Relaxed structures: Pnma YAlO3(001) on P2/c GdTaO4(001)

2 cells of YAlO3(001) on 3 of GdTaO4(001), with [100] along [010]; the film is strained by +4.8% and +2.9% in the plane and −2.5% along its normal. The learned potential PET-MAD placed the film on the substrate, for up to three pairs of terminations. DFT then relaxed up to 6 Å on each side of the interface, with the rest of the substrate held and the rest of the film rigid, and the same atoms of each slab alone.

The interface (28 Al, 21 Gd, 168 O, 21 Ta and 28 Y atoms), relaxed in r2SCAN+rVV10:
266
Lattice="0 5.4617 0 -15.4229 0 0 0 0 50.4" pbc="T T F"
O -15.173 2.74 7.4
O -10.032 2.74 7.4
O -4.891 2.74 7.4
O -12.047 5.14 7.583
O -6.906 5.14 7.583
O -1.765 5.14 7.583
Ta -10.941 3.945 8.447
Ta -5.8 3.945 8.447
Ta -0.659 3.945 8.447
Gd -13.541 1.294 8.5
Gd -8.4 1.294 8.5
Gd -3.26 1.294 8.5
O -14.756 5.08 9.197
O -9.615 5.08 9.197
O -4.474 5.08 9.197
O -12.261 2.975 9.537
O -7.12 2.975 9.537
O -1.979 2.975 9.537
O -14.933 2.45 10.003
O -9.792 2.45 10.003
O -4.651 2.45 10.003
O -12.327 0.409 10.267
O -7.186 0.409 10.267
O -2.045 0.409 10.267
Ta -11.141 1.624 11.091
Ta -6 1.624 11.091
Ta -0.859 1.624 11.091
Gd -13.729 4.163 11.082
Gd -8.588 4.163 11.082
Gd -3.448 4.163 11.082
O -15.132 0.396 11.89
O -9.991 0.396 11.89
O -4.85 0.396 11.89
O -12.494 2.407 12.306
O -7.353 2.407 12.306
O -2.212 2.407 12.306
O -15.253 3.023 12.51
O -10.112 3.023 12.51
O -4.971 3.023 12.51
O -12.641 5.005 12.932
O -7.5 5.005 12.932
O -2.359 5.005 12.932
Gd -14.03 1.283 13.715
Gd -8.889 1.283 13.715
Gd -3.748 1.283 13.715
Ta -11.46 3.785 13.715
Ta -6.319 3.785 13.715
Ta -1.178 3.785 13.715
O -15.419 5.005 14.497
O -10.278 5.005 14.497
O -5.137 5.005 14.497
O -12.794 3.068 14.992
O -7.653 3.068 14.992
O -2.512 3.068 14.992
O -10.435 2.394 15.082
O -5.294 2.394 15.082
O -0.153 2.394 15.082
O -12.951 0.457 15.577
O -7.81 0.457 15.577
O -2.669 0.457 15.577
Ta -11.769 1.676 16.36
Ta -6.628 1.676 16.36
Ta -1.487 1.676 16.36
Gd -14.34 4.179 16.36
Gd -9.199 4.179 16.36
Gd -4.058 4.179 16.36
O -10.588 0.457 17.142
O -5.447 0.457 17.142
O -0.306 0.457 17.142
O -13.103 2.394 17.637
O -7.962 2.394 17.637
O -2.821 2.394 17.637
O -10.745 3.068 17.727
O -5.604 3.068 17.727
O -0.463 3.068 17.727
O -13.26 5.005 18.222
O -8.119 5.005 18.222
O -2.978 5.005 18.222
Gd -14.649 1.283 19.004
Gd -9.508 1.283 19.004
Gd -4.367 1.283 19.004
Ta -12.079 3.785 19.004
Ta -6.938 3.785 19.004
Ta -1.797 3.785 19.004
O -10.897 5.005 19.787
O -5.756 5.005 19.787
O -0.615 5.005 19.787
O -11.05 2.339 20.336
O -3.108 3.045 20.26
O -13.401 3.057 20.287
O -8.28 3.126 20.281
O -5.942 2.376 20.391
O -0.744 2.389 20.414
O -3.243 0.444 20.814
O -8.385 0.535 20.813
O -13.528 0.415 20.884
Ta -12.269 1.594 21.632
Ta -2.089 1.637 21.647
Gd -14.962 4.147 21.621
Gd -4.695 4.195 21.579
Ta -7.267 1.717 21.74
Gd -9.734 4.335 21.713
O -0.965 0.344 22.445
O -5.976 0.556 22.484
O -11.141 0.5 22.603
O -3.457 2.436 22.837
O -13.776 2.201 22.915
O -8.548 2.731 22.882
O -11.434 3.092 22.918
O -6.172 3.216 22.977
O -1.071 2.937 23.085
O -8.433 0.088 23.354
O -3.589 5.09 23.39
O -13.783 4.925 23.598
Ta -2.501 3.831 24.143
Ta -12.93 3.395 24.186
Ta -7.39 4.16 24.245
Gd -15.343 1.076 24.393
Gd -4.941 1.388 24.382
Gd -9.874 1.67 24.443
O -1.177 4.743 25.045
O -8.944 3.824 25.233
O -6.407 5.368 25.372
O -6.475 2.774 25.502
O -14.235 2.868 25.499
O -3.535 2.982 25.499
O -11.618 3.104 25.602
O -3.633 0.359 26.06
O -11.209 0.475 26.086
O -14.448 0.339 26.297
O -8.744 1.507 26.41
O -1.219 1.788 26.588
Y -5.035 4.288 26.885
Al -3.163 1.845 27.032
Al -7.081 1.997 27.041
Y -12.851 4.561 27.071
Y -9.157 4.956 27.136
Al -14.739 1.948 27.18
Al -11.256 1.936 27.168
Y -1.228 5.031 27.215
O -5.155 2.054 27.529
O -12.95 2.147 27.721
O -7.502 3.527 28.018
O -2.869 3.526 28.038
O -10.629 3.489 28.074
O -15.146 3.572 28.103
O -7.402 0.763 28.47
O -10.626 0.816 28.602
O -2.836 0.794 28.578
O -15.174 0.842 28.705
O -5.155 4.767 29.111
O -12.869 4.808 29.249
Y -9.003 2.225 29.473
Y -1.335 2.268 29.493
Al -7.076 4.639 29.524
Al -10.941 4.64 29.63
Al -3.245 4.638 29.568
Al -14.827 4.657 29.633
Y -5.158 1.57 29.666
Y -12.904 1.577 29.827
O -9.035 4.505 29.988
O -1.318 4.5 30.032
O -14.453 3.047 30.641
O -11.303 3.033 30.629
O -6.751 3.019 30.576
O -3.599 3.025 30.603
O -14.453 0.286 31.146
O -11.292 0.291 31.127
O -6.746 0.29 31.059
O -3.611 0.29 31.084
O -9.022 1.777 31.68
O -1.31 1.777 31.68
Y -12.884 4.316 32.006
Y -5.172 4.316 32.006
Al -14.809 1.916 32.111
Al -10.955 1.915 32.112
Al -7.098 1.916 32.111
Al -3.243 1.915 32.112
Y -9.025 4.978 32.218
Y -1.313 4.978 32.218
O -12.885 2.053 32.543
O -5.174 2.053 32.543
O -15.173 3.532 33.135
O -10.59 3.527 33.138
O -7.461 3.532 33.135
O -2.878 3.527 33.138
O -15.172 0.803 33.608
O -10.591 0.796 33.605
O -7.461 0.803 33.608
O -2.88 0.796 33.605
O -12.886 4.782 34.199
O -5.174 4.782 34.199
Y -9.023 2.247 34.525
Y -1.311 2.247 34.525
Al -14.811 4.648 34.632
Al -10.954 4.646 34.631
Al -7.099 4.648 34.632
Al -3.243 4.646 34.631
Y -12.883 1.585 34.735
Y -5.171 1.585 34.735
O -9.021 4.51 35.062
O -1.31 4.51 35.062
O -14.448 3.029 35.652
O -11.316 3.036 35.657
O -6.737 3.029 35.652
O -3.605 3.036 35.657
O -14.447 0.3 36.127
O -11.318 0.305 36.123
O -6.736 0.3 36.127
O -3.607 0.305 36.123
O -9.022 1.777 36.718
O -1.31 1.777 36.718
Y -12.884 4.316 37.044
Y -5.172 4.316 37.044
Al -14.809 1.916 37.148
Al -10.955 1.915 37.15
Al -7.098 1.916 37.148
Al -3.243 1.915 37.15
Y -9.025 4.978 37.256
Y -1.313 4.978 37.256
O -12.885 2.053 37.581
O -5.174 2.053 37.581
O -15.185 3.549 38.129
O -10.577 3.548 38.13
O -7.474 3.549 38.129
O -2.866 3.548 38.13
O -15.18 0.788 38.655
O -10.585 0.787 38.652
O -7.468 0.788 38.655
O -2.874 0.787 38.652
O -12.883 4.802 39.259
O -5.171 4.802 39.259
Y -9.026 2.228 39.554
Y -1.315 2.228 39.554
Al -14.815 4.646 39.672
Al -10.949 4.646 39.67
Al -7.104 4.646 39.672
Al -3.237 4.646 39.67
Y -12.883 1.556 39.811
Y -5.172 1.556 39.811
O -9.026 4.47 40.11
O -1.314 4.47 40.11
O -14.512 3.003 40.541
O -11.254 3.005 40.54
O -6.801 3.003 40.541
O -3.543 3.005 40.54
O -14.504 0.297 41.255
O -11.263 0.297 41.251
O -6.792 0.297 41.255
O -3.552 0.297 41.251
O -9.028 1.657 41.926
O -1.317 1.657 41.926
Al -14.781 2.042 42.068
Al -10.98 2.042 42.066
Al -7.07 2.042 42.068
Al -3.269 2.042 42.066
Y -12.881 4.27 42.216
Y -5.169 4.27 42.216
Y -9.026 4.696 42.302
Y -1.314 4.696 42.302
O -12.882 2.01 42.376
O -5.171 2.01 42.376
O -14.973 3.581 43.036
O -10.789 3.582 43.034
O -7.262 3.581 43.036
O -3.077 3.582 43.034

The strained slab of Pnma YAlO3(001) alone (28 Al, 84 O and 28 Y atoms), relaxed in r2SCAN+rVV10:
140
Lattice="0 5.4617 0 -15.4229 0 0 0 0 30.24" pbc="T T F"
O -14.632 0.259 6.724
O -11.11 0.259 6.724
O -6.92 0.258 6.724
O -3.399 0.259 6.724
O -9.015 1.815 7.38
O -1.304 1.815 7.38
Y -12.871 4.595 7.448
Y -5.159 4.595 7.448
Y -9.015 5.027 7.535
Y -1.304 5.027 7.534
Al -14.823 1.785 7.694
Al -10.919 1.785 7.694
Al -7.111 1.785 7.694
Al -3.208 1.785 7.694
O -12.871 2.174 7.836
O -5.16 2.174 7.836
O -15.11 3.536 8.49
O -10.633 3.536 8.491
O -7.398 3.536 8.491
O -2.921 3.536 8.491
O -15.094 0.833 9.219
O -10.647 0.833 9.219
O -7.383 0.833 9.219
O -2.936 0.833 9.219
O -12.871 4.822 9.635
O -5.16 4.823 9.635
Y -9.015 2.281 9.948
Y -1.304 2.281 9.948
Al -14.793 4.649 10.081
Al -10.95 4.649 10.082
Al -7.081 4.649 10.081
Al -3.238 4.649 10.082
Y -12.871 1.598 10.206
Y -5.159 1.598 10.206
O -9.016 4.496 10.483
O -1.304 4.496 10.483
O -14.435 3.045 11.088
O -11.307 3.045 11.09
O -6.723 3.045 11.088
O -3.596 3.045 11.09
O -14.422 0.286 11.616
O -11.322 0.287 11.616
O -6.71 0.286 11.616
O -3.61 0.287 11.616
O -9.011 1.781 12.171
O -1.3 1.781 12.171
Y -12.873 4.32 12.497
Y -5.162 4.32 12.497
Al -14.799 1.919 12.601
Al -10.944 1.919 12.603
Al -7.088 1.919 12.601
Al -3.233 1.919 12.603
Y -9.014 4.981 12.709
Y -1.303 4.981 12.709
O -12.875 2.057 13.034
O -5.164 2.057 13.034
O -15.162 3.536 13.625
O -10.58 3.53 13.629
O -7.451 3.536 13.625
O -2.868 3.53 13.629
O -15.162 0.806 14.098
O -10.581 0.799 14.096
O -7.45 0.806 14.098
O -2.869 0.799 14.096
O -12.875 4.785 14.69
O -5.164 4.785 14.69
Y -9.012 2.25 15.016
Y -1.301 2.25 15.016
Al -10.944 4.649 15.122
Al -3.233 4.649 15.122
Al -14.8 4.651 15.122
Al -7.089 4.651 15.122
Y -12.872 1.588 15.226
Y -5.161 1.588 15.226
O -9.011 4.513 15.553
O -1.299 4.513 15.553
O -14.438 3.033 16.143
O -11.306 3.04 16.147
O -6.726 3.033 16.143
O -3.595 3.04 16.147
O -14.437 0.303 16.617
O -11.308 0.309 16.614
O -6.725 0.303 16.617
O -3.596 0.309 16.614
O -9.011 1.781 17.208
O -1.3 1.781 17.208
Y -12.873 4.32 17.535
Y -5.162 4.32 17.535
Al -14.799 1.919 17.639
Al -10.944 1.919 17.64
Al -7.088 1.919 17.639
Al -3.233 1.919 17.64
Y -9.014 4.981 17.747
Y -1.303 4.981 17.747
O -12.875 2.057 18.071
O -5.164 2.057 18.071
O -15.175 3.552 18.62
O -10.567 3.551 18.621
O -7.463 3.552 18.62
O -2.856 3.551 18.621
O -15.169 0.791 19.146
O -10.575 0.79 19.143
O -7.458 0.791 19.146
O -2.863 0.79 19.143
O -12.872 4.806 19.75
O -5.161 4.806 19.75
Y -9.016 2.232 20.045
Y -1.304 2.232 20.045
Al -14.805 4.649 20.162
Al -10.938 4.649 20.161
Al -7.093 4.649 20.162
Al -3.227 4.649 20.161
Y -12.873 1.56 20.302
Y -5.162 1.56 20.302
O -9.015 4.473 20.601
O -1.304 4.473 20.601
O -14.502 3.007 21.031
O -11.244 3.008 21.031
O -6.79 3.007 21.031
O -3.532 3.008 21.031
O -14.493 0.3 21.746
O -11.253 0.3 21.742
O -6.782 0.3 21.746
O -3.541 0.3 21.742
O -9.018 1.66 22.417
O -1.307 1.66 22.417
Al -14.771 2.045 22.558
Al -10.97 2.046 22.556
Al -7.06 2.045 22.558
Al -3.258 2.046 22.556
Y -12.87 4.274 22.706
Y -5.159 4.274 22.706
Y -9.015 4.699 22.792
Y -1.304 4.699 22.792
O -12.872 2.014 22.866
O -5.16 2.014 22.866
O -14.963 3.585 23.527
O -10.778 3.585 23.525
O -7.251 3.585 23.527
O -3.067 3.585 23.525

The interface (28 Al, 21 Gd, 168 O, 21 Ta and 28 Y atoms), relaxed in r2SCAN+rVV10:
266
Lattice="0 5.4617 0 -15.4229 0 0 0 0 50.4" pbc="T T F"
O -15.173 2.74 7.271
O -10.032 2.74 7.271
O -4.891 2.74 7.271
O -12.047 5.14 7.454
O -6.906 5.14 7.454
O -1.765 5.14 7.454
Ta -10.941 3.945 8.318
Ta -5.8 3.945 8.318
Ta -0.659 3.945 8.318
Gd -13.541 1.294 8.37
Gd -8.4 1.294 8.37
Gd -3.26 1.294 8.37
O -14.756 5.08 9.067
O -9.615 5.08 9.067
O -4.474 5.08 9.067
O -12.261 2.975 9.408
O -7.12 2.975 9.408
O -1.979 2.975 9.408
O -14.933 2.45 9.874
O -9.792 2.45 9.874
O -4.651 2.45 9.874
O -12.327 0.409 10.138
O -7.186 0.409 10.138
O -2.045 0.409 10.138
Ta -11.141 1.624 10.962
Ta -6 1.624 10.962
Ta -0.859 1.624 10.962
Gd -13.729 4.163 10.953
Gd -8.588 4.163 10.953
Gd -3.448 4.163 10.953
O -15.132 0.396 11.761
O -9.991 0.396 11.761
O -4.85 0.396 11.761
O -12.494 2.407 12.177
O -7.353 2.407 12.177
O -2.212 2.407 12.177
O -15.253 3.023 12.381
O -10.112 3.023 12.381
O -4.971 3.023 12.381
O -12.641 5.005 12.803
O -7.5 5.005 12.803
O -2.359 5.005 12.803
Gd -14.03 1.283 13.586
Gd -8.889 1.283 13.586
Gd -3.748 1.283 13.586
Ta -11.46 3.785 13.586
Ta -6.319 3.785 13.586
Ta -1.178 3.785 13.586
O -15.419 5.005 14.368
O -10.278 5.005 14.368
O -5.137 5.005 14.368
O -12.794 3.068 14.863
O -7.653 3.068 14.863
O -2.512 3.068 14.863
O -10.435 2.394 14.953
O -5.294 2.394 14.953
O -0.153 2.394 14.953
O -12.951 0.457 15.448
O -7.81 0.457 15.448
O -2.669 0.457 15.448
Ta -11.769 1.676 16.23
Ta -6.628 1.676 16.23
Ta -1.487 1.676 16.23
Gd -14.34 4.179 16.23
Gd -9.199 4.179 16.23
Gd -4.058 4.179 16.23
O -10.588 0.457 17.013
O -5.447 0.457 17.013
O -0.306 0.457 17.013
O -13.103 2.394 17.508
O -7.962 2.394 17.508
O -2.821 2.394 17.508
O -10.745 3.068 17.598
O -5.604 3.068 17.598
O -0.463 3.068 17.598
O -13.26 5.005 18.093
O -8.119 5.005 18.093
O -2.978 5.005 18.093
Gd -14.649 1.283 18.875
Gd -9.508 1.283 18.875
Gd -4.367 1.283 18.875
Ta -12.079 3.785 18.875
Ta -6.938 3.785 18.875
Ta -1.797 3.785 18.875
O -10.897 5.005 19.658
O -5.756 5.005 19.658
O -0.615 5.005 19.658
O -13.461 3.007 20.044
O -3.119 3.015 20.134
O -5.889 2.385 20.242
O -0.755 2.373 20.236
O -8.251 3.043 20.167
O -11.084 2.494 20.331
O -13.47 0.368 20.583
O -8.412 0.407 20.722
O -3.23 0.406 20.748
Ta -12.47 1.624 21.514
Ta -7.211 1.604 21.481
Ta -2.025 1.627 21.528
Gd -4.627 4.081 21.453
Gd -14.895 4.301 21.522
Gd -9.833 4.224 21.6
O -6.026 0.332 22.206
O -0.807 0.543 22.435
O -10.947 0.934 22.367
O -13.561 2.76 22.553
O -8.497 2.327 22.754
O -1.285 3.17 22.761
O -3.496 2.1 22.858
O -6.086 2.905 22.961
O -13.493 0.199 23.123
O -3.602 4.707 23.394
O -8.333 4.921 23.387
O -11.174 4.16 23.563
Gd -14.98 1.821 24.006
Gd -5.061 0.79 24.139
Ta -7.454 3.488 24.228
Gd -9.695 1.004 24.291
Ta -2.709 3.287 24.277
Ta -12.549 4.852 24.609
O -13.691 3.44 25.132
O -8.974 2.913 25.186
O -1.09 3.06 25.248
O -6.594 1.858 25.438
O -3.581 1.86 25.448
O -11.6 1.032 25.478
O -6.491 4.593 25.532
O -14.24 0.598 25.628
O -3.395 4.381 25.948
O -11.402 4.161 26.291
O -8.976 0.254 26.475
Al -7.096 0.585 26.815
O -1.33 0.377 26.929
Al -3.21 0.534 26.945
Y -12.795 2.589 26.93
Y -5.11 3.023 26.865
Al -11.097 0.279 27.153
Al -14.895 0.51 27.225
Y -9.144 3.529 27.221
O -5.141 0.662 27.326
Y -1.412 3.583 27.301
O -12.881 0.524 27.74
O -10.627 1.973 28.016
O -7.461 2.07 27.974
O -2.995 2.126 28.032
O -15.086 2.151 27.977
O -7.366 4.772 28.362
O -15.143 4.733 28.528
O -10.538 4.761 28.637
O -3.045 4.823 28.572
O -5.205 3.29 29.105
O -12.858 3.265 29.167
Y -8.944 0.751 29.401
Y -1.43 0.787 29.429
Y -5.198 0.124 29.528
Al -14.761 3.136 29.532
Al -7.088 3.16 29.49
Al -10.979 3.104 29.569
Al -3.326 3.178 29.56
Y -12.878 0.028 29.781
O -9.022 2.999 29.922
O -1.35 3.026 29.91
O -14.495 1.519 30.548
O -6.762 1.527 30.527
O -3.618 1.53 30.547
O -11.318 1.523 30.581
O -6.772 4.273 30.993
O -14.483 4.235 31.057
O -11.312 4.222 31.087
O -3.629 4.247 31.06
O -9.051 0.271 31.617
O -1.34 0.271 31.617
Y -12.901 2.81 31.944
Y -5.189 2.81 31.944
Al -14.83 0.409 32.049
Al -10.975 0.409 32.048
Al -7.119 0.409 32.049
Al -3.264 0.409 32.048
Y -9.049 3.471 32.156
Y -1.337 3.471 32.156
O -12.899 0.547 32.48
O -5.188 0.547 32.48
O -15.195 2.02 33.075
O -10.612 2.026 33.072
O -7.483 2.02 33.075
O -2.9 2.026 33.072
O -15.194 4.751 33.542
O -10.613 4.758 33.545
O -7.482 4.751 33.542
O -2.901 4.758 33.545
O -12.899 3.275 34.136
O -5.188 3.275 34.136
Y -9.05 0.74 34.462
Y -1.339 0.74 34.462
Al -14.83 3.139 34.569
Al -10.974 3.141 34.569
Al -7.119 3.139 34.569
Al -3.263 3.141 34.569
Y -12.902 0.078 34.672
Y -5.191 0.078 34.672
O -9.052 3.003 34.999
O -1.341 3.003 34.999
O -14.468 1.53 35.594
O -11.337 1.523 35.589
O -6.757 1.53 35.594
O -3.625 1.523 35.589
O -14.466 4.261 36.06
O -11.338 4.255 36.064
O -6.755 4.261 36.06
O -3.626 4.255 36.064
O -9.051 0.271 36.655
O -1.34 0.271 36.655
Y -12.901 2.81 36.981
Y -5.189 2.81 36.981
Al -14.83 0.409 37.087
Al -10.975 0.409 37.085
Al -7.119 0.409 37.087
Al -3.264 0.409 37.085
Y -9.049 3.471 37.193
Y -1.337 3.471 37.193
O -12.899 0.547 37.518
O -5.188 0.547 37.518
O -15.187 2.032 38.114
O -10.594 2.003 38.102
O -7.475 2.032 38.114
O -2.883 2.003 38.102
O -15.221 4.744 38.559
O -7.51 4.744 38.559
O -10.603 4.76 38.675
O -2.892 4.76 38.675
O -12.811 3.307 39.111
O -5.1 3.307 39.111
Al -14.764 3.135 39.581
Al -10.996 3.073 39.558
Al -7.053 3.135 39.581
Al -3.284 3.073 39.558
Y -12.927 0.151 39.689
Y -5.215 0.151 39.689
Y -8.994 0.701 39.681
Y -1.283 0.701 39.681
O -9.145 2.989 40.145
O -1.434 2.989 40.145
O -11.382 1.528 40.64
O -3.67 1.528 40.64
O -14.478 1.647 40.638
O -6.766 1.647 40.638
O -14.273 4.313 40.877
O -6.561 4.313 40.877
O -11.367 4.351 41.584
O -3.656 4.351 41.584
O -8.864 0.21 41.921
O -1.153 0.21 41.921
Al -11.396 0.59 42.229
Al -3.685 0.59 42.229
Al -14.831 5.306 42.242
Al -7.12 5.306 42.242
Y -13.189 2.829 42.274
Y -5.477 2.829 42.274
Y -9.405 3.28 42.334
Y -1.694 3.28 42.334
O -13.222 0.58 42.666
O -5.51 0.58 42.666
O -10.986 2.006 43.185
O -3.275 2.006 43.185
O -15.055 3.741 43.181
O -7.344 3.741 43.181

The strained slab of Pnma YAlO3(001) alone (28 Al, 84 O and 28 Y atoms), relaxed in r2SCAN+rVV10:
140
Lattice="0 5.4617 0 -15.4229 0 0 0 0 30.72" pbc="T T F"
O -3.204 4.244 6.731
O -14.527 2.478 6.776
O -6.909 2.586 6.766
O -10.932 4.274 6.764
O -0.907 0.159 7.22
O -8.764 0.278 7.32
Y -4.791 2.966 7.568
Y -12.528 3.066 7.623
Al -2.716 0.17 7.663
Al -14.741 0.905 7.699
Al -7.143 1.03 7.673
Y -0.996 3.379 7.653
Y -8.772 3.496 7.683
Al -10.638 0.242 7.753
O -12.988 0.496 8.004
O -5.428 0.617 8.007
O -2.814 1.864 8.241
O -10.607 1.948 8.437
O -15.327 1.899 9.058
O -7.681 1.97 9.07
O -15.122 4.587 9.279
O -7.477 4.616 9.334
O -10.585 4.729 9.312
O -2.762 4.713 9.266
O -5.019 3.292 9.747
O -12.808 3.242 9.825
Y -5.254 0.105 10.205
Y -9.013 0.646 10.243
Y -12.924 0.068 10.296
Y -1.267 0.629 10.26
Al -14.844 3.106 10.346
Al -7.211 3.129 10.374
Al -10.941 3.15 10.368
Al -3.208 3.205 10.386
O -1.389 2.939 10.802
O -9.129 2.95 10.832
O -3.609 1.5 11.238
O -11.324 1.486 11.272
O -14.418 1.499 11.377
O -6.709 1.514 11.365
O -14.456 4.221 11.817
O -11.344 4.247 11.828
O -6.738 4.214 11.823
O -3.605 4.257 11.834
O -9.028 0.245 12.418
O -1.316 0.245 12.418
Y -12.877 2.784 12.745
Y -5.166 2.784 12.745
Al -10.952 0.384 12.849
Al -3.24 0.384 12.849
Al -14.807 0.383 12.85
Al -7.095 0.383 12.85
Y -9.025 3.445 12.956
Y -1.314 3.445 12.956
O -12.876 0.521 13.281
O -5.164 0.521 13.281
O -15.171 1.994 13.876
O -10.588 2 13.873
O -7.46 1.994 13.876
O -2.877 2 13.873
O -15.17 4.725 14.343
O -10.589 4.732 14.346
O -7.459 4.725 14.343
O -2.878 4.732 14.346
O -12.876 3.249 14.937
O -5.164 3.249 14.937
Y -9.027 0.714 15.263
Y -1.315 0.714 15.263
Al -14.807 3.113 15.369
Al -10.95 3.115 15.37
Al -7.095 3.113 15.369
Al -3.239 3.115 15.37
Y -12.879 0.052 15.473
Y -5.167 0.052 15.473
O -9.028 2.977 15.8
O -1.317 2.977 15.8
O -14.445 1.504 16.395
O -11.313 1.497 16.39
O -6.733 1.504 16.395
O -3.602 1.497 16.39
O -14.443 4.235 16.861
O -11.314 4.229 16.865
O -6.731 4.235 16.861
O -3.602 4.229 16.865
O -9.028 0.245 17.456
O -1.316 0.245 17.456
Y -12.877 2.784 17.782
Y -5.166 2.784 17.782
Al -14.807 0.383 17.888
Al -10.952 0.384 17.886
Al -7.095 0.383 17.888
Al -3.24 0.384 17.886
Y -9.025 3.445 17.994
Y -1.314 3.445 17.994
O -12.876 0.521 18.319
O -5.164 0.521 18.319
O -15.163 2.006 18.915
O -10.571 1.977 18.902
O -7.452 2.006 18.915
O -2.859 1.977 18.902
O -15.198 4.718 19.36
O -7.487 4.718 19.36
O -10.58 4.734 19.476
O -2.869 4.734 19.476
O -12.788 3.281 19.912
O -5.076 3.281 19.912
Al -10.973 3.048 20.359
Al -3.261 3.048 20.359
Al -14.741 3.109 20.381
Al -7.029 3.109 20.381
Y -12.903 0.126 20.49
Y -5.192 0.126 20.49
Y -8.971 0.675 20.482
Y -1.259 0.675 20.482
O -9.122 2.963 20.946
O -1.41 2.963 20.946
O -11.358 1.502 21.441
O -3.646 1.502 21.441
O -14.454 1.622 21.439
O -6.743 1.622 21.439
O -14.249 4.287 21.678
O -6.538 4.287 21.678
O -11.344 4.325 22.385
O -3.632 4.325 22.385
O -8.841 0.184 22.722
O -1.129 0.184 22.722
Al -11.373 0.565 23.03
Al -3.661 0.565 23.03
Al -14.808 5.281 23.043
Al -7.096 5.281 23.043
Y -13.165 2.803 23.075
Y -5.454 2.803 23.075
Y -9.382 3.254 23.135
Y -1.67 3.254 23.135
O -13.198 0.554 23.466
O -5.487 0.554 23.466
O -10.963 1.98 23.986
O -3.251 1.98 23.986
O -15.032 3.715 23.982
O -7.32 3.715 23.982
